Relaxed structures: P63/mmc Re(10-11) on Fm-3m CoSi2(110)

6 cells of Re(10-11) on 4 of CoSi2(110), with [1-10-1] along [1-1-2]; the film is strained by +0.3% and −4.6% in the plane and +2.1% along its normal. The learned potential PET-MAD placed the film on the substrate, for up to three pairs of terminations. DFT then relaxed up to 6 Å on each side of the interface, with the rest of the substrate held and the rest of the film rigid, and the same atoms of each slab alone.

The interface (Co28Re72Si56), relaxed in r2SCAN+rVV10:
156
Lattice="3.7533 5.3079 0 -11.2598 5.3079 0 0 0 38.4" pbc="T T F"
Co -0.005 0.003 7.138
Co -7.511 5.311 7.138
Co -3.758 5.311 7.138
Co -0.005 5.311 7.138
Si -1.879 1.279 7.207
Si -5.633 4.032 7.202
Si -1.88 4.032 7.202
Si 1.873 4.032 7.202
Si -9.386 6.587 7.207
Si -5.633 6.587 7.207
Si -1.879 6.587 7.207
Si -5.633 9.34 7.202
Si 0 1.322 8.981
Co -5.631 2.656 9.007
Co -1.877 2.656 9.007
Co 1.876 2.656 9.007
Si -7.507 3.993 8.981
Si -3.753 3.993 8.981
Si 0 3.993 8.981
Si -7.506 6.63 8.981
Si -3.753 6.63 8.981
Si 0 6.63 8.981
Co -5.631 7.964 9.007
Si -7.507 9.3 8.981
Co -0.002 0.001 10.848
Co -7.508 5.309 10.848
Co -3.755 5.309 10.848
Co -0.002 5.308 10.848
Si -1.877 1.327 10.881
Si -5.63 3.986 10.883
Si -1.877 3.986 10.883
Si 1.876 3.986 10.883
Si -9.384 6.635 10.881
Si -5.63 6.635 10.881
Si -1.877 6.635 10.881
Si -5.63 9.294 10.883
Si 0 1.327 12.732
Co -5.63 2.654 12.732
Co -1.877 2.654 12.732
Co 1.877 2.654 12.732
Si -7.506 3.981 12.732
Si -3.753 3.981 12.732
Si 0 3.981 12.732
Si -7.506 6.635 12.732
Si -3.753 6.635 12.732
Si 0 6.635 12.732
Co -5.63 7.962 12.732
Si -7.506 9.289 12.732
Si -1.886 1.31 14.587
Si -5.647 3.968 14.618
Si -1.903 3.983 14.598
Si 1.89 4.012 14.581
Co -11.235 5.333 14.592
Co -7.512 5.28 14.624
Co -3.78 5.308 14.648
Co -0.018 5.291 14.586
Si -5.644 6.635 14.627
Si -1.896 6.621 14.602
Si -9.354 6.655 14.613
Si -5.634 9.266 14.64
Si 0.028 1.405 16.404
Si -0.008 3.964 16.441
Co -1.942 2.632 16.458
Si -7.544 3.968 16.538
Si -3.788 4.01 16.532
Si -7.518 6.556 16.498
Si -0.024 6.564 16.451
Co -1.889 7.936 16.49
Co -9.304 8.046 16.467
Si -7.472 9.41 16.495
Si -3.788 6.594 16.552
Co -5.676 7.925 16.556
Si -1.8 6.489 18.226
Si -9.329 6.768 18.234
Si -2.025 1.264 18.282
Si -1.912 3.804 18.294
Si 1.996 4.051 18.334
Co 0.012 0.279 18.375
Si -5.577 3.786 18.386
Co 0.006 5.161 18.388
Si -5.707 6.574 18.39
Si -5.837 9.263 18.394
Co -7.666 5.259 18.477
Co -3.75 5.318 18.595
Re -0.846 2.049 20.3
Re -7.168 7.292 20.314
Re -1.58 4.806 20.414
Re -2.305 7.427 20.399
Re -7.69 9.757 20.446
Re -6.467 4.68 20.51
Re 0.949 3.873 20.619
Re -9.667 6.408 20.614
Re 0.366 6.542 20.605
Re -3.958 3.775 20.722
Re -5.075 9.108 20.74
Re -4.63 6.501 20.801
Re 2.114 5.643 22.406
Re -2.224 3.004 22.489
Re -7.89 5.654 22.541
Re -8.546 8.263 22.518
Re -2.89 5.657 22.586
Re -3.484 8.301 22.633
Re 0.244 2.189 22.722
Re -0.377 4.88 22.785
Re -6.056 7.518 22.829
Re -1.023 7.521 22.814
Re -6.63 10.165 22.807
Re -5.367 4.873 22.876
Re 1.388 4.025 24.636
Re 0.788 6.651 24.639
Re -3.577 3.973 24.688
Re -4.237 6.644 24.698
Re -9.249 6.672 24.661
Re -4.863 9.305 24.68
Re -0.492 0.582 24.934
Re -1.087 3.228 24.951
Re -6.102 3.25 25.015
Re -6.762 5.907 24.991
Re -1.724 5.891 24.982
Re -7.373 8.559 24.971
Re -4.341 2.362 26.794
Re 0.663 2.362 26.794
Re -9.971 5.016 26.794
Re -4.967 5.016 26.794
Re 0.038 5.016 26.794
Re -5.592 7.67 26.794
Re -1.841 1.611 27.139
Re -7.471 4.265 27.139
Re -2.466 4.265 27.139
Re 2.538 4.265 27.139
Re -8.096 6.919 27.139
Re -3.092 6.919 27.139
Re -0.05 0.762 28.997
Re -5.68 3.417 28.997
Re -0.675 3.417 28.997
Re -6.305 6.07 28.997
Re -1.301 6.07 28.997
Re -6.931 8.724 28.997
Re -3.193 2.653 29.259
Re 1.811 2.653 29.259
Re -8.823 5.307 29.259
Re -3.819 5.307 29.259
Re 1.185 5.307 29.259
Re -4.444 7.961 29.259
Re -1.446 1.845 31.08
Re -7.076 4.499 31.08
Re -2.072 4.499 31.08
Re 2.932 4.499 31.08
Re -7.702 7.153 31.08
Re -2.698 7.153 31.08
Re -4.487 3.578 31.336
Re 0.517 3.578 31.336
Re -10.117 6.232 31.336
Re -5.113 6.232 31.336
Re -0.108 6.232 31.336
Re -5.738 8.886 31.336

The strained slab of P63/mmc Re(10-11) alone (Re72), relaxed in r2SCAN+rVV10:
72
Lattice="3.7533 5.3079 0 -11.2598 5.3079 0 0 0 24" pbc="T T F"
Re -0.934 2.046 6.55
Re -6.564 4.7 6.55
Re -1.56 4.7 6.55
Re -7.19 7.354 6.55
Re -2.186 7.354 6.55
Re -7.815 10.008 6.55
Re -3.951 3.746 6.789
Re 1.054 3.746 6.789
Re -9.581 6.4 6.789
Re -4.576 6.4 6.789
Re 0.428 6.4 6.789
Re -5.202 9.054 6.789
Re -2.216 2.972 8.659
Re -7.846 5.626 8.659
Re -2.841 5.626 8.659
Re 2.163 5.626 8.659
Re -8.471 8.28 8.659
Re -3.467 8.28 8.659
Re 0.252 2.213 8.883
Re -5.378 4.867 8.883
Re -0.374 4.867 8.883
Re -6.004 7.521 8.883
Re -0.999 7.521 8.883
Re -6.629 10.175 8.883
Re -3.59 4.004 10.775
Re 1.414 4.004 10.775
Re -9.22 6.658 10.775
Re -4.216 6.658 10.775
Re 0.788 6.658 10.775
Re -4.842 9.312 10.775
Re -0.463 0.59 11.076
Re -6.093 3.244 11.076
Re -1.088 3.244 11.076
Re -6.718 5.898 11.076
Re -1.714 5.898 11.076
Re -7.344 8.552 11.076
Re -4.331 2.363 12.897
Re 0.674 2.363 12.897
Re -9.96 5.017 12.897
Re -4.956 5.017 12.897
Re 0.048 5.017 12.897
Re -5.582 7.671 12.897
Re -1.83 1.611 13.241
Re -7.46 4.265 13.241
Re -2.456 4.265 13.241
Re 2.548 4.265 13.241
Re -8.086 6.919 13.241
Re -3.082 6.919 13.241
Re -0.039 0.763 15.099
Re -5.669 3.417 15.099
Re -0.665 3.417 15.099
Re -6.295 6.071 15.099
Re -1.29 6.071 15.099
Re -6.92 8.725 15.099
Re -3.183 2.654 15.362
Re 1.821 2.654 15.362
Re -8.813 5.308 15.362
Re -3.808 5.307 15.362
Re 1.196 5.308 15.362
Re -4.434 7.961 15.362
Re -1.436 1.846 17.183
Re -7.066 4.5 17.183
Re -2.061 4.5 17.183
Re 2.943 4.5 17.183
Re -7.691 7.154 17.183
Re -2.687 7.154 17.183
Re -4.477 3.579 17.439
Re 0.528 3.579 17.439
Re -10.106 6.233 17.439
Re -5.102 6.233 17.439
Re -0.098 6.233 17.439
Re -5.728 8.887 17.439
